Relaxed point defects in AgCu2SbTe4 (I-42m)

Each is one defect in a periodic cell, named by the atoms that it adds and removes. Nearby atoms may have rearranged, and its site needn't be the most stable one. Unless it was free, the lattice is the bulk crystal's, which may come from another functional.

One interstitial Se atom (Ag8Cu16Sb8SeTe32), relaxed in r2SCAN+rVV10 with the lattice free:
65
Lattice="0.0202 12.357 -0.0715 6.1644 6.117 12.2032 24.7286 -0.1027 24.4225" pbc="T T T"
Te 1.547 1.567 1.661
Te 1.581 7.795 1.704
Cu 3.094 6.2 3.017
Sb 6.17 12.331 6.027
Sb 6.13 6.115 6.083
Ag 3.092 9.244 6.059
Te 7.856 1.404 7.813
Te 4.648 4.46 7.807
Te 7.73 7.625 7.813
Te 4.673 10.691 7.8
Cu 6.276 2.947 9.084
Cu 9.276 6.046 9.119
Cu 6.16 9.115 9.164
Cu 9.127 12.124 9.312
Te 7.687 4.567 10.475
Te 7.512 10.704 10.642
Sb 9.315 3.045 12.179
Sb 9.313 9.197 12.166
Te 13.862 1.478 13.892
Te 10.888 4.636 13.869
Te 13.901 7.74 13.894
Te 10.84 10.816 13.898
Cu 12.314 3.022 15.212
Cu 9.328 6.175 15.161
Cu 15.427 6.182 15.214
Cu 12.371 9.287 15.244
Cu 15.421 12.371 15.249
Te 13.861 4.569 16.517
Te 10.813 7.721 16.54
Te 10.812 13.869 16.512
Te 13.971 10.751 16.594
Ag 15.255 15.161 18.143
Ag 15.505 9.077 18.225
Sb 18.544 12.239 18.224
Se 16.709 5.31 18.27
Te 20.211 1.371 19.975
Te 16.995 10.635 19.987
Te 20.176 7.627 20.093
Te 16.755 4.097 20.51
Cu 18.498 9.081 21.35
Cu 18.71 15.096 21.362
Te 16.938 7.487 22.627
Te 20.057 10.662 22.647
Te 20.058 4.488 22.67
Te 17.026 13.656 22.673
Sb 21.672 2.999 24.405
Ag 18.523 6.037 24.379
Ag 24.7 6.313 24.413
Sb 21.656 9.142 24.386
Ag 18.649 12.237 24.397
Ag 24.74 12.225 24.359
Te 23.131 4.748 26.048
Te 23.183 10.76 26.128
Cu 24.778 3.212 27.193
Cu 24.755 9.248 27.443
Te 23.217 14.055 28.397
Te 26.458 10.714 28.66
Te 26.315 4.51 28.755
Te 23.21 7.654 28.756
Sb 25.039 12.663 30.062
Ag 27.757 15.26 30.439
Cu 27.836 12.087 33.547
Cu 27.823 18.225 33.483
Te 29.362 13.747 34.752
Te 29.325 7.457 34.871
